Relaxed structures from a DFT study of a Si dangling bond (backed by two O and one Si) near the interface of SiO2 on Si(001) (model 2)

They can include metastable forms and reference structures, such as a clean host or a free molecule. Learned potentials proposed many of the starting structures, and made any amorphous part.

A reaction's end (H7O84Si167, net moment 1 μB), relaxed in r2SCAN:
258
Lattice="12.1738 0 0 0 12.1738 0 0.0833 -0.0539 29.9199" pbc="T T T"
H 12.124 8.18 0.054
Si 9.068 6.949 0.206
Si 7.027 10.747 0.542
Si 4.107 5.248 0.666
O 7.852 7.934 0.66
Si 0.933 0.408 0.817
O 8.603 5.575 0.927
H 3.525 1.231 1.119
Si 10.06 3.008 1.092
O 3.864 6.8 1.054
Si 11.164 7.755 1.088
O 2.044 11.422 1.139
Si 4.911 1.76 1.22
Si 0.024 4.096 1.217
Si 10.909 11.643 1.259
Si 7.316 8.841 1.939
O 2.987 9.1 1.882
Si 6.147 0.054 2.213
Si 8.733 4.591 2.231
Si 1.133 2.334 2.297
Si 4.736 3.759 2.369
Si 3.54 7.65 2.411
Si 9.92 1.15 2.482
Si 12.055 6.067 2.46
Si 10.993 9.654 2.463
Si 2.513 10.564 2.452
Si 6.738 4.272 3.533
Si 5.588 7.999 3.504
Si 7.929 0.661 3.636
Si 9.032 9.187 3.619
Si 4.352 11.496 3.614
Si 2.957 3.005 3.679
Si 1.796 6.675 3.701
Si 10.274 5.458 3.819
Si 0.636 10.222 3.825
Si 11.647 1.812 3.875
Si 6.129 6.125 4.895
Si 3.677 1.163 4.975
Si 7.308 2.478 4.989
Si 2.391 4.838 5.049
Si 9.639 7.349 5.043
Si 4.939 9.713 5.014
Si 8.491 10.992 5.016
Si 0.049 12.105 5.128
Si 10.971 3.656 5.157
Si 1.222 8.43 5.165
Si 5.487 1.829 6.35
Si 4.291 5.479 6.307
Si 1.895 0.562 6.417
Si 9.111 3.034 6.425
Si 7.856 6.702 6.403
Si 11.502 7.887 6.43
Si 3.103 9.092 6.402
Si 6.704 10.358 6.404
Si 10.335 11.539 6.402
Si 0.617 4.27 6.484
Si 6.096 0.011 7.738
Si 4.882 3.659 7.715
Si 3.68 7.27 7.745
Si 9.739 1.193 7.76
Si 1.25 2.398 7.769
Si 8.5 4.873 7.765
Si 12.143 6.09 7.815
Si 7.279 8.529 7.768
Si 10.938 9.727 7.78
Si 2.484 10.918 7.773
Si 7.922 0.583 9.11
Si 11.584 1.779 9.116
Si 3.067 3.037 9.115
Si 6.687 4.249 9.125
Si 1.834 6.713 9.12
Si 5.465 7.916 9.132
Si 9.109 9.118 9.124
Si 0.622 10.331 9.112
Si 4.293 11.57 9.121
Si 10.32 5.462 9.152
Si 3.668 1.202 10.492
Si 7.291 2.389 10.464
Si 10.948 3.602 10.462
Si 2.443 4.873 10.456
Si 6.098 6.099 10.479
Si 9.727 7.315 10.491
Si 1.226 8.534 10.505
Si 4.871 9.755 10.492
Si 8.528 10.944 10.489
Si 12.195 12.133 10.507
Si 9.121 2.965 11.809
Si 0.605 4.25 11.79
Si 4.271 5.482 11.819
Si 6.698 10.366 11.843
Si 1.857 0.565 11.871
Si 5.487 1.79 11.864
Si 7.911 6.728 11.854
Si 11.547 7.937 11.853
Si 3.044 9.185 11.867
Si 10.365 11.501 11.868
Si 1.253 2.439 13.14
Si 8.502 4.824 13.095
Si 12.126 6.071 13.132
Si 3.684 7.335 13.145
Si 9.716 1.139 13.199
Si 4.907 3.655 13.174
Si 7.352 8.599 13.221
Si 10.981 9.719 13.323
Si 2.426 10.944 13.346
Si 6.036 12.126 13.262
Si 11.6 1.791 14.446
Si 1.798 6.741 14.39
Si 3.09 3.031 14.5
Si 6.741 4.264 14.53
Si 10.274 5.426 14.465
Si 5.517 7.957 14.51
Si 7.878 0.526 14.585
Si 9.138 9.164 14.706
Si 4.262 11.501 14.742
Si 0.598 10.342 14.771
Si 2.55 4.976 15.686
Si 10.971 3.594 15.772
Si 6.353 6.2 15.816
Si 7.4 2.44 15.854
Si 9.402 7.11 15.874
Si 12.151 0.143 16.016
Si 3.674 1.276 15.966
Si 1.151 8.347 15.994
Si 4.848 9.571 16.103
Si 8.494 10.998 16.139
O 7.87 6.643 16.439
Si 0.62 4.463 16.937
Si 4.224 6.028 17.032
Si 11.479 7.265 17.148
Si 10.103 0.28 17.248
Si 5.574 1.973 17.21
Si 9.352 2.602 17.185
Si 1.8 0.896 17.344
Si 3.213 8.22 17.299
Si 6.748 9.969 17.507
O 12.132 5.83 17.587
O 5.315 3.323 18.085
H 2.167 11.934 18.228
O 6.039 0.844 18.276
Si 1.46 2.984 18.505
O 9.129 3.364 18.648
O 11.305 7.992 18.585
Si 4.266 4.392 18.699
O 3.016 8.519 18.909
O 2.887 3.597 19.036
Si 6.032 11.586 19.019
O 9.956 10.152 19.126
Si 7.259 8.416 19.355
Si 10.507 11.65 19.398
O 8.81 7.88 19.53
O 6.265 7.129 19.556
Si 10.246 8.645 19.585
O 4.538 11.362 19.622
O 0.463 2.912 19.783
O 12.075 11.684 19.862
O 4.873 4.928 20.1
Si 8.896 3.183 20.246
O 7.079 11.644 20.265
O 7.897 1.941 20.495
Si 2.947 8.326 20.518
O 9.656 0.027 20.668
Si 5.37 6.347 20.683
O 2.34 0.024 20.809
Si 8.125 0.431 21.029
O 10.307 2.86 20.962
O 8.232 4.473 20.978
O 4.063 7.25 21.022
O 1.445 7.918 20.955
O 10.988 8.703 21.01
Si 3.668 11.269 20.977
Si 11.894 2.741 21.198
O 3.259 9.734 21.23
Si 0.763 12.099 21.184
Si 12.204 7.918 21.741
O 0.179 1.306 21.782
O 11.707 6.384 21.806
O 6.297 5.967 21.963
O 4.569 11.731 22.229
O 0.124 3.856 22.277
Si 7.336 4.76 22.312
O 0.662 10.968 22.308
H 7.935 0.323 22.478
O 6.586 3.383 22.747
H 8.919 8.314 22.704
Si 12.008 5.287 22.942
H 8.254 8.142 22.989
O 0.129 8.622 23.207
O 8.242 5.195 23.588
Si 12.225 10.202 23.576
O 1.152 5.784 23.712
Si 4.596 0.007 23.775
O 4.955 1.574 23.779
O 10.711 10.74 23.791
O 10.813 5.293 24.012
Si 6.116 2.63 24.104
O 3.136 11.903 24.416
Si 9.428 4.776 24.615
O 5.704 11.394 24.633
O 9.56 3.163 24.73
O 7.336 1.839 24.835
O 8.203 10.648 24.776
O 0.958 10.494 24.892
O 3.241 5.207 25.006
O 5.606 6.356 24.96
O 6.324 8.878 24.955
Si 9.727 11.09 25.028
O 5.508 3.747 25.089
O 9.676 0.531 25.239
Si 1.657 5.399 25.183
Si 8.841 1.906 25.445
Si 6.726 10.391 25.354
Si 4.747 5.095 25.5
Si 2.387 10.974 25.499
O 0.974 3.975 25.602
Si 6.049 7.601 25.888
O 3.313 9.704 25.885
O 9.205 5.449 26.073
O 1.291 6.617 26.192
O 10.303 10.169 26.224
O 2.92 2.462 26.541
O 7.384 7.244 26.724
O 0.457 1.552 26.812
Si 1.383 2.907 26.76
O 4.86 7.908 26.94
O 2.159 11.755 26.893
O 8.771 2.23 27.025
O 6.671 10.534 26.985
O 4.728 5.158 27.117
H 3.626 2.634 27.174
Si 8.281 6.019 27.274
Si 3.731 8.996 27.291
O 12.02 8.497 27.491
Si 1.095 7.426 27.585
Si 11.129 9.868 27.569
Si 0.903 0.229 27.671
O 7.305 4.81 27.76
O 12.007 11.206 27.845
O 2.426 8.293 27.933
O 5.433 2.914 28.079
O 1.15 3.687 28.141
Si 5.77 4.507 28.151
O 5.504 0.293 28.266
O 4.414 10.056 28.323
Si 5.831 10.865 28.361
O 9.283 0.148 28.494
Si 8.877 1.717 28.537
O 9.156 6.586 28.519
O 0.918 6.273 28.727
O 10.008 9.782 28.761
Si 5.864 1.673 29.043
O 1.268 0.744 29.167
O 7.458 1.817 29.3
Si 1.311 4.783 29.295
O 9.879 2.644 29.401
O 5.492 5.124 29.61
Si 9.393 11.09 29.583
O 2.882 4.72 29.75

A reaction's end (H7O84Si167, net moment 1 μB), relaxed in r2SCAN:
258
Lattice="12.1738 0 0 0 12.1738 0 0.0833 -0.0539 29.9199" pbc="T T T"
H 12.125 8.18 0.055
Si 9.07 6.95 0.207
Si 7.029 10.747 0.538
Si 4.11 5.248 0.667
O 7.853 7.934 0.661
Si 0.936 0.407 0.816
O 8.606 5.575 0.926
H 3.529 1.231 1.117
Si 10.063 3.008 1.09
O 3.866 6.799 1.057
Si 11.166 7.755 1.09
O 2.046 11.421 1.142
Si 4.914 1.76 1.219
Si 0.026 4.097 1.218
Si 10.911 11.643 1.257
Si 7.317 8.842 1.939
O 2.987 9.099 1.885
Si 6.148 0.052 2.212
Si 8.735 4.59 2.23
Si 1.135 2.334 2.297
Si 4.738 3.758 2.37
Si 3.542 7.649 2.414
Si 9.922 1.149 2.481
Si 12.056 6.067 2.462
Si 10.995 9.654 2.464
Si 2.514 10.563 2.454
Si 6.74 4.272 3.534
Si 5.589 7.999 3.506
Si 7.931 0.66 3.635
Si 9.033 9.187 3.619
Si 4.354 11.495 3.615
Si 2.958 3.003 3.68
Si 1.797 6.674 3.704
Si 10.275 5.457 3.82
Si 0.637 10.221 3.828
Si 11.649 1.811 3.874
Si 6.131 6.124 4.896
Si 3.679 1.162 4.976
Si 7.31 2.476 4.99
Si 9.64 7.348 5.044
Si 4.94 9.712 5.016
Si 8.493 10.992 5.017
Si 2.393 4.837 5.051
Si 0.05 12.105 5.129
Si 10.973 3.654 5.157
Si 1.223 8.428 5.168
Si 4.292 5.477 6.309
Si 1.896 0.561 6.419
Si 5.489 1.827 6.351
Si 9.113 3.032 6.426
Si 7.858 6.701 6.405
Si 11.502 7.885 6.433
Si 3.104 9.091 6.404
Si 6.706 10.357 6.405
Si 10.336 11.537 6.404
Si 0.618 4.268 6.486
Si 6.097 0.009 7.74
Si 4.883 3.657 7.717
Si 3.681 7.269 7.747
Si 9.74 1.191 7.763
Si 1.252 2.396 7.772
Si 8.502 4.871 7.766
Si 12.143 6.086 7.818
Si 7.281 8.528 7.769
Si 10.939 9.726 7.782
Si 2.485 10.917 7.776
Si 7.923 0.581 9.113
Si 11.586 1.775 9.12
Si 3.069 3.035 9.117
Si 6.69 4.246 9.127
Si 1.834 6.711 9.123
Si 5.466 7.914 9.134
Si 9.11 9.116 9.127
Si 0.623 10.329 9.116
Si 4.294 11.569 9.123
Si 10.32 5.458 9.156
Si 3.67 1.201 10.495
Si 7.291 2.386 10.468
Si 10.946 3.595 10.466
Si 2.443 4.871 10.459
Si 6.101 6.096 10.478
Si 9.728 7.313 10.492
Si 1.227 8.532 10.508
Si 4.872 9.754 10.494
Si 8.528 10.942 10.493
Si 12.197 12.13 10.513
Si 9.12 2.957 11.817
Si 0.603 4.246 11.791
Si 4.275 5.479 11.819
Si 6.699 10.364 11.846
Si 1.861 0.562 11.877
Si 5.487 1.788 11.87
Si 7.913 6.726 11.855
Si 11.547 7.935 11.856
Si 3.046 9.183 11.869
Si 10.365 11.499 11.873
Si 1.25 2.437 13.143
Si 8.503 4.821 13.096
Si 12.125 6.066 13.133
Si 3.69 7.331 13.143
Si 9.714 1.131 13.214
Si 4.905 3.654 13.178
Si 7.353 8.596 13.224
Si 10.982 9.717 13.326
Si 6.037 12.123 13.267
Si 2.432 10.941 13.352
Si 1.803 6.733 14.381
Si 11.6 1.79 14.455
Si 3.084 3.033 14.503
Si 6.743 4.263 14.531
Si 10.273 5.423 14.468
Si 5.519 7.954 14.514
Si 7.873 0.513 14.602
Si 9.138 9.16 14.709
Si 0.6 10.342 14.77
Si 4.27 11.496 14.754
Si 2.543 4.976 15.695
Si 10.972 3.596 15.781
Si 6.354 6.197 15.819
Si 7.401 2.439 15.855
Si 9.404 7.107 15.876
Si 12.15 0.139 16.022
Si 3.668 1.278 15.965
Si 1.161 8.343 15.975
Si 4.862 9.563 16.12
Si 8.49 10.979 16.163
O 7.869 6.648 16.44
Si 0.611 4.478 16.955
Si 4.223 6.025 17.034
Si 11.489 7.283 17.133
Si 5.567 1.981 17.201
Si 9.352 2.6 17.19
Si 10.102 0.271 17.257
Si 1.796 0.902 17.347
Si 3.212 8.217 17.294
Si 6.75 9.948 17.549
O 12.125 5.849 17.607
O 5.313 3.322 18.088
H 2.163 11.944 18.236
O 6.031 0.839 18.252
Si 1.456 2.99 18.513
O 11.339 8.088 18.53
O 9.136 3.373 18.648
Si 4.264 4.393 18.704
O 3.003 8.527 18.899
O 2.885 3.597 19.041
Si 6.024 11.599 19.023
O 9.891 10.16 19.189
O 8.839 7.833 19.425
Si 7.285 8.38 19.355
Si 10.482 11.65 19.415
O 6.258 7.109 19.498
Si 10.243 8.639 19.558
O 4.528 11.37 19.619
O 0.468 2.907 19.796
O 12.054 11.667 19.868
O 4.872 4.928 20.104
Si 8.9 3.208 20.247
O 7.061 11.692 20.27
O 7.886 1.98 20.502
Si 2.943 8.328 20.508
H 7.066 9.193 20.574
O 9.643 0.07 20.672
Si 5.38 6.357 20.656
O 2.325 0.026 20.801
Si 8.112 0.47 21.035
O 10.308 2.88 20.968
O 8.243 4.502 20.976
O 4.075 7.265 20.998
O 1.446 7.907 20.95
O 10.977 8.658 20.987
Si 3.654 11.273 20.972
Si 11.891 2.736 21.208
O 3.247 9.737 21.221
Si 0.75 12.09 21.182
Si 12.2 7.897 21.729
O 0.158 1.292 21.784
O 11.72 6.358 21.798
O 6.31 5.995 21.941
O 4.556 11.734 22.223
O 0.132 3.836 22.299
Si 7.343 4.789 22.308
O 0.664 10.955 22.303
H 7.923 0.359 22.483
H 8.531 8.195 22.73
O 6.591 3.413 22.752
Si 12.017 5.275 22.947
O 0.117 8.61 23.192
O 8.252 5.224 23.583
Si 12.226 10.188 23.569
O 1.16 5.781 23.713
Si 4.596 0.014 23.768
O 4.963 1.58 23.76
O 10.715 10.736 23.788
O 10.822 5.295 24.017
Si 6.118 2.641 24.098
O 3.139 11.912 24.419
Si 9.431 4.785 24.612
O 5.709 11.398 24.619
O 9.552 3.17 24.721
O 7.335 1.844 24.83
O 8.207 10.642 24.764
O 6.324 8.88 24.949
O 0.966 10.479 24.881
O 3.244 5.212 25.013
O 5.613 6.353 24.958
Si 9.728 11.091 25.022
O 5.502 3.744 25.093
O 9.672 0.533 25.227
Si 1.659 5.399 25.186
Si 6.727 10.393 25.343
Si 8.84 1.911 25.438
Si 4.75 5.097 25.503
Si 2.389 10.972 25.491
O 0.98 3.974 25.605
Si 6.054 7.602 25.882
O 3.322 9.706 25.878
O 9.208 5.452 26.074
O 1.288 6.618 26.192
O 10.304 10.175 26.222
O 2.921 2.454 26.551
O 7.389 7.248 26.721
O 0.458 1.553 26.814
Si 1.385 2.907 26.764
O 4.864 7.909 26.934
O 2.154 11.749 26.887
O 8.778 2.23 27.019
O 6.673 10.541 26.975
O 4.733 5.163 27.12
H 3.631 2.646 27.174
Si 8.284 6.023 27.273
Si 3.736 8.998 27.284
O 12.021 8.5 27.491
Si 1.096 7.429 27.584
Si 11.129 9.871 27.567
Si 0.905 0.228 27.669
O 7.309 4.814 27.761
O 12.005 11.208 27.847
O 2.429 8.297 27.927
O 5.435 2.918 28.079
O 1.15 3.689 28.143
Si 5.774 4.51 28.154
O 5.508 0.296 28.263
O 4.419 10.057 28.316
Si 5.835 10.868 28.353
O 9.284 0.149 28.492
Si 8.88 1.718 28.532
O 9.159 6.59 28.519
O 0.924 6.277 28.728
O 10.006 9.782 28.759
Si 5.867 1.675 29.041
O 1.274 0.741 29.165
O 7.461 1.821 29.294
Si 1.315 4.786 29.296
O 9.883 2.644 29.398
O 5.496 5.125 29.614
Si 9.394 11.091 29.581
O 2.885 4.72 29.751

A reaction's end (H7O84Si167, net moment 1 μB), relaxed in r2SCAN:
258
Lattice="12.1738 0 0 0 12.1738 0 0.0833 -0.0539 29.9199" pbc="T T T"
H 12.128 8.187 0.07
Si 9.073 6.957 0.221
Si 7.03 10.754 0.552
Si 4.111 5.255 0.681
O 7.856 7.941 0.674
Si 0.937 0.414 0.83
O 8.608 5.583 0.94
H 3.529 1.237 1.131
Si 10.064 3.015 1.103
O 3.867 6.806 1.071
Si 11.169 7.762 1.104
Si 4.914 1.766 1.233
Si 0.028 4.104 1.231
O 2.047 11.428 1.156
Si 10.912 11.649 1.271
O 2.988 9.106 1.899
Si 7.319 8.848 1.952
Si 6.149 0.059 2.225
Si 8.737 4.597 2.243
Si 1.136 2.341 2.31
Si 4.739 3.764 2.384
Si 3.543 7.656 2.428
Si 9.923 1.157 2.494
Si 12.058 6.074 2.476
Si 10.996 9.661 2.478
Si 2.515 10.57 2.468
Si 6.742 4.278 3.547
Si 5.591 8.005 3.519
Si 7.932 0.666 3.648
Si 9.034 9.193 3.633
Si 4.356 11.502 3.628
Si 2.959 3.01 3.693
Si 1.799 6.681 3.718
Si 10.276 5.463 3.833
Si 0.639 10.228 3.842
Si 11.65 1.818 3.888
Si 6.132 6.131 4.91
Si 3.68 1.168 4.99
Si 7.311 2.483 5.003
Si 4.941 9.718 5.029
Si 8.494 10.998 5.03
Si 2.394 4.843 5.065
Si 9.641 7.354 5.058
Si 0.051 12.111 5.143
Si 10.974 3.66 5.171
Si 1.224 8.435 5.182
Si 4.294 5.483 6.322
Si 1.897 0.567 6.432
Si 5.49 1.834 6.364
Si 9.114 3.038 6.44
Si 7.859 6.707 6.418
Si 11.503 7.891 6.447
Si 3.106 9.097 6.418
Si 6.707 10.364 6.419
Si 10.338 11.544 6.417
Si 0.62 4.274 6.5
Si 4.885 3.663 7.731
Si 6.099 0.015 7.753
Si 9.741 1.197 7.776
Si 1.253 2.402 7.786
Si 8.503 4.877 7.779
Si 12.145 6.093 7.832
Si 3.682 7.275 7.76
Si 7.282 8.534 7.783
Si 10.94 9.732 7.795
Si 2.486 10.923 7.789
Si 7.924 0.587 9.127
Si 11.587 1.781 9.133
Si 3.07 3.041 9.131
Si 6.691 4.252 9.141
Si 1.835 6.717 9.136
Si 5.468 7.92 9.148
Si 9.111 9.122 9.14
Si 0.624 10.335 9.129
Si 4.295 11.575 9.136
Si 10.322 5.464 9.17
Si 3.671 1.206 10.508
Si 7.292 2.393 10.482
Si 10.947 3.602 10.48
Si 2.445 4.877 10.473
Si 6.102 6.102 10.492
Si 9.729 7.319 10.506
Si 1.228 8.538 10.522
Si 4.874 9.759 10.507
Si 8.529 10.948 10.507
Si 12.198 12.136 10.526
Si 9.121 2.963 11.831
Si 0.604 4.252 11.805
Si 4.276 5.485 11.833
Si 1.862 0.568 11.891
Si 5.488 1.794 11.884
Si 7.914 6.732 11.869
Si 11.548 7.941 11.87
Si 3.047 9.188 11.882
Si 6.7 10.37 11.86
Si 10.366 11.505 11.887
Si 8.504 4.827 13.11
Si 12.126 6.072 13.147
Si 9.715 1.137 13.227
Si 1.252 2.442 13.156
Si 4.906 3.66 13.192
Si 3.69 7.338 13.158
Si 7.354 8.602 13.238
Si 10.982 9.723 13.34
Si 6.038 12.129 13.281
Si 2.433 10.946 13.366
Si 1.804 6.739 14.396
Si 11.601 1.796 14.467
Si 3.085 3.039 14.516
Si 6.744 4.268 14.545
Si 10.274 5.429 14.482
Si 5.52 7.96 14.528
Si 7.874 0.519 14.616
Si 9.139 9.166 14.723
Si 0.601 10.347 14.783
Si 4.271 11.502 14.767
Si 2.545 4.982 15.707
Si 10.973 3.601 15.794
Si 6.355 6.202 15.833
Si 7.402 2.445 15.869
Si 9.405 7.113 15.891
Si 12.151 0.144 16.035
Si 3.669 1.283 15.978
Si 1.16 8.349 15.991
Si 4.862 9.569 16.134
Si 8.491 10.985 16.176
O 7.87 6.653 16.454
Si 0.613 4.482 16.966
Si 4.223 6.031 17.049
Si 5.568 1.987 17.214
Si 9.354 2.604 17.203
Si 11.489 7.287 17.15
Si 10.103 0.276 17.269
Si 3.212 8.223 17.308
Si 1.797 0.907 17.36
O 12.127 5.852 17.619
Si 6.75 9.955 17.562
O 5.312 3.329 18.101
H 2.165 11.949 18.248
O 6.033 0.847 18.267
Si 1.457 2.994 18.525
O 11.338 8.083 18.553
O 9.139 3.376 18.662
Si 4.264 4.398 18.718
O 3.001 8.531 18.914
Si 6.024 11.606 19.036
O 2.885 3.602 19.055
O 9.897 10.163 19.197
O 8.835 7.841 19.444
Si 7.282 8.387 19.368
Si 10.486 11.654 19.427
O 6.254 7.117 19.51
Si 10.241 8.643 19.575
O 4.53 11.377 19.633
O 0.466 2.91 19.806
O 12.057 11.672 19.881
O 4.872 4.933 20.118
Si 8.902 3.213 20.261
O 7.062 11.697 20.283
O 7.889 1.984 20.516
Si 2.941 8.334 20.523
H 7.06 9.2 20.586
O 9.645 0.073 20.683
Si 5.378 6.363 20.67
O 2.327 0.032 20.815
Si 8.114 0.474 21.048
O 10.309 2.889 20.984
O 8.242 4.507 20.986
O 4.071 7.268 21.013
O 1.442 7.918 20.965
O 10.97 8.663 21.007
Si 3.656 11.279 20.986
Si 11.893 2.742 21.22
O 3.25 9.742 21.235
Si 0.752 12.096 21.195
Si 12.197 7.906 21.746
O 0.159 1.298 21.796
O 11.72 6.366 21.816
O 6.312 6.003 21.953
O 4.557 11.739 22.237
O 0.139 3.843 22.308
Si 7.344 4.795 22.319
O 0.665 10.961 22.316
H 7.926 0.361 22.496
O 6.591 3.421 22.765
Si 12.022 5.28 22.961
O 0.117 8.618 23.209
O 8.258 5.229 23.591
Si 12.227 10.198 23.584
O 1.165 5.787 23.726
Si 4.597 0.021 23.781
O 4.964 1.587 23.772
O 10.718 10.75 23.803
O 10.829 5.293 24.034
H 9.324 7.974 24.001
Si 6.119 2.647 24.11
O 3.139 11.921 24.432
Si 9.433 4.792 24.625
O 5.708 11.405 24.634
O 9.551 3.178 24.739
O 7.335 1.85 24.841
O 8.207 10.656 24.776
O 0.967 10.487 24.896
O 3.251 5.227 25.027
O 5.625 6.358 24.974
O 6.329 8.887 24.963
Si 9.73 11.1 25.037
O 5.503 3.75 25.107
O 9.675 0.542 25.246
Si 1.665 5.408 25.199
Si 6.729 10.402 25.357
Si 8.839 1.918 25.454
Si 4.756 5.105 25.517
Si 2.392 10.98 25.506
O 0.99 3.98 25.617
Si 6.059 7.611 25.897
O 3.324 9.714 25.889
O 9.208 5.463 26.085
O 1.288 6.625 26.206
O 10.303 10.18 26.236
O 2.927 2.457 26.571
O 7.392 7.261 26.742
O 0.463 1.56 26.826
Si 1.391 2.914 26.778
O 4.865 7.915 26.944
O 2.157 11.754 26.902
O 8.77 2.236 27.035
O 6.676 10.549 26.989
O 4.736 5.169 27.135
H 3.638 2.658 27.189
Si 8.288 6.034 27.288
Si 3.738 9.005 27.295
O 12.023 8.508 27.504
Si 1.098 7.437 27.597
Si 11.13 9.878 27.58
Si 0.907 0.235 27.683
O 7.313 4.824 27.776
O 2.431 8.305 27.938
O 12.005 11.217 27.858
O 5.441 2.926 28.094
O 1.151 3.698 28.155
Si 5.779 4.518 28.169
O 5.51 0.303 28.277
O 4.422 10.063 28.328
Si 5.838 10.875 28.367
O 9.286 0.156 28.506
Si 8.88 1.725 28.548
O 9.165 6.597 28.533
O 0.927 6.285 28.742
O 10.008 9.789 28.773
Si 5.869 1.682 29.056
O 1.274 0.747 29.179
O 7.463 1.825 29.314
Si 1.317 4.794 29.309
O 9.884 2.652 29.411
O 5.499 5.133 29.629
Si 9.396 11.097 29.595
O 2.888 4.727 29.763
